Relaxed surfaces of Nb3Si (P42/n)

Miller indices refer to the conventional cell with roughly a = 10.2 Å, c = 5.2 Å. A slab's termination, or an adsorbate's site, needn't be the most stable one. Unless it was free, the lattice is the bulk crystal's, which may come from another functional.

A (210) slab (72 Nb and 24 Si atoms), relaxed in r2SCAN:
96
Lattice="5.2061 0 0 0 22.8675 0 0 0 29.7553" pbc="T T F"
Si 0.179 17.378 7.454
Nb 2.766 17.777 7.658
Nb 1.665 15.283 8.047
Nb 5.126 19.78 8.486
Nb 1.685 12.131 8.644
Si 2.511 20.083 8.799
Nb 3.975 13.498 8.942
Nb 1.183 22.325 8.878
Si 2.488 9.555 9.335
Nb 4.164 16.066 9.499
Si 4.977 1.497 9.635
Nb 2.392 1.877 9.791
Nb 1.435 17.657 9.938
Nb 5.11 9.783 10.02
Nb 1.419 7.063 10.074
Nb 3.742 22.047 10.114
Nb 1.531 14.538 10.514
Nb 0.069 3.908 10.643
Nb 3.86 18.897 10.749
Si 0.191 12.289 10.756
Si 2.661 4.239 10.923
Nb 4.017 6.526 10.932
Nb 2.771 11.681 10.993
Nb 1.172 20.409 11.137
Nb 1.052 0.157 11.732
Si 2.842 16.471 11.752
Nb 2.729 8.867 11.951
Nb 4.055 14.106 12.032
Nb 3.755 1.69 12.117
Si 0.165 8.326 12.134
Nb 0.196 16.643 12.378
Nb 1.428 6.052 12.498
Nb 5.134 10.814 12.839
Nb 3.726 21.391 12.765
Nb 1.34 2.963 12.914
Si 5.065 19.162 13.099
Nb 1.277 13.315 13.241
Nb 3.992 4.45 13.317
Nb 2.495 18.544 13.278
Si 2.476 10.948 13.492
Si 2.403 0.497 13.948
Nb 4.049 7.005 14.039
Nb 2.546 15.709 14.281
Nb 1.224 20.991 14.267
Nb 1.351 8.564 14.501
Si 5.119 15.116 14.48
Nb 5.048 0.655 14.552
Nb 3.775 12.887 14.747
Nb 1.431 5.407 15.008
Nb 0.158 17.639 15.203
Si 0.087 3.178 15.275
Nb 3.856 9.73 15.254
Nb 2.66 2.585 15.474
Nb 3.982 20.171 15.488
Nb 1.157 11.289 15.717
Si 2.804 17.797 15.807
Si 2.73 7.346 16.264
Nb 1.214 13.844 16.438
Nb 3.929 4.979 16.514
Nb 2.712 22.617 16.477
Si 0.141 22 16.656
Nb 3.866 15.331 16.841
Nb 0.072 7.48 16.917
Nb 1.48 19.771 16.99
Nb 3.778 12.242 17.257
Nb 5.01 1.651 17.377
Si 5.041 9.968 17.621
Nb 1.451 16.604 17.639
Nb 1.151 4.188 17.724
Nb 2.477 9.427 17.804
Si 2.364 1.823 18.003
Nb 4.154 18.137 18.023
Nb 4.034 20.752 18.618
Nb 2.435 6.613 18.762
Nb 1.189 11.768 18.823
Si 2.546 14.055 18.833
Si 5.015 6.005 18.999
Nb 1.347 22.264 19.006
Nb 5.138 14.386 19.112
Nb 3.675 3.756 19.241
Nb 1.464 19.114 19.642
Nb 0.096 8.511 19.735
Nb 3.788 11.231 19.681
Nb 3.771 0.637 19.818
Nb 2.814 16.417 19.965
Si 0.23 16.797 20.121
Nb 1.042 2.228 20.257
Si 2.718 8.739 20.42
Nb 1.231 4.796 20.813
Nb 4.023 18.837 20.878
Si 2.695 21.078 20.956
Nb 3.522 6.163 21.111
Nb 0.08 21.381 21.27
Nb 3.542 3.011 21.709
Nb 2.441 0.517 22.098
Si 5.027 0.916 22.301

A (120) slab (72 Nb and 24 Si atoms), relaxed in r2SCAN with the first 46 atoms held:
96
Lattice="5.2061 0 0 0 22.8675 0 0 0 29.1515" pbc="T T F"
Nb 1.48 15.931 11.645
Si 2.445 0.057 11.681
Nb 2.479 6.975 11.963
Nb 1.123 9.791 12.213
Nb 3.982 14.437 12.233
Si 0.158 19.973 12.232
Nb 5.082 22.542 12.174
Si 5.048 7.468 12.346
Nb 1.224 13.004 12.345
Nb 0.124 4.899 12.404
Nb 4.083 17.65 12.365
Nb 2.727 20.466 12.614
Si 2.761 4.517 12.897
Nb 3.726 11.51 12.933
Nb 1.379 2.343 13.006
Nb 3.726 9.071 13.932
Nb 1.379 18.238 13.859
Si 2.761 16.064 13.968
Nb 2.727 0.115 14.25
Nb 4.083 2.93 14.499
Nb 1.224 7.577 14.519
Si 5.048 13.113 14.519
Nb 0.124 15.682 14.461
Si 0.158 0.608 14.633
Nb 3.982 6.143 14.632
Nb 1.123 10.79 14.652
Nb 5.082 20.906 14.691
Nb 2.479 13.605 14.901
Nb 1.48 4.65 15.219
Si 2.445 20.524 15.183
Nb 3.827 18.35 15.293
Nb 3.827 11.377 16.146
Nb 1.48 2.211 16.219
Si 2.445 9.204 16.255
Nb 2.479 16.122 16.537
Nb 5.082 8.822 16.747
Nb 3.982 0.717 16.806
Si 0.158 6.253 16.806
Nb 1.123 18.938 16.786
Nb 4.083 3.93 16.939
Si 5.048 16.615 16.919
Nb 1.224 22.151 16.919
Nb 0.124 14.046 16.977
Nb 2.727 6.745 17.188
Si 2.761 13.664 17.47
Nb 3.726 20.657 17.506
Nb 2.425 20.677 7.662
Si 5.013 21.157 7.683
Nb 1.304 0.478 7.786
Nb 1.215 3.596 7.922
Nb 3.854 4.928 7.916
Nb 0.201 18.617 8.026
Si 2.826 18.202 8.126
Nb 3.721 2.333 8.52
Nb 1.429 16.125 8.68
Si 2.738 6.975 9.298
Nb 3.754 22.789 9.356
Nb 1.21 9.057 9.709
Nb 0.09 6.452 9.834
Nb 2.698 13.881 9.879
Nb 4.055 16.638 9.865
Nb 1.14 1.599 10.047
Si 5.073 3.924 10.035
Si 0.1 14.314 9.951
Nb 1.224 21.285 9.958
Nb 4.01 19.8 10.057
Nb 2.493 4.479 10.317
Nb 5.039 11.779 10.305
Si 2.42 11.334 10.387
Nb 1.516 18.386 10.612
Nb 3.808 9.171 10.766
Nb 3.844 2.214 11.603
Nb 1.347 11.473 17.576
Nb 1.41 4.543 18.365
Nb 3.689 18.215 18.525
Nb 0.166 1.945 18.838
Si 2.788 2.386 18.768
Nb 2.528 9.222 18.882
Nb 4.066 12.162 19.129
Nb 1.193 16.78 19.093
Nb 5.122 7.175 19.226
Si 5.13 9.759 19.227
Nb 3.964 15.326 19.181
Si 5.103 22.276 19.202
Nb 1.157 19.956 19.285
Nb 2.505 22.709 19.274
Nb 3.958 4.663 19.492
Si 2.466 6.748 19.815
Nb 1.413 13.812 19.764
Nb 1.618 11.362 20.4
Nb 3.768 20.46 20.47
Si 2.381 18.368 21.023
Nb 4.997 18.001 21.116
Nb 3.957 13.354 21.338
Si 0.211 15.485 21.446
Nb 2.807 15.884 21.523
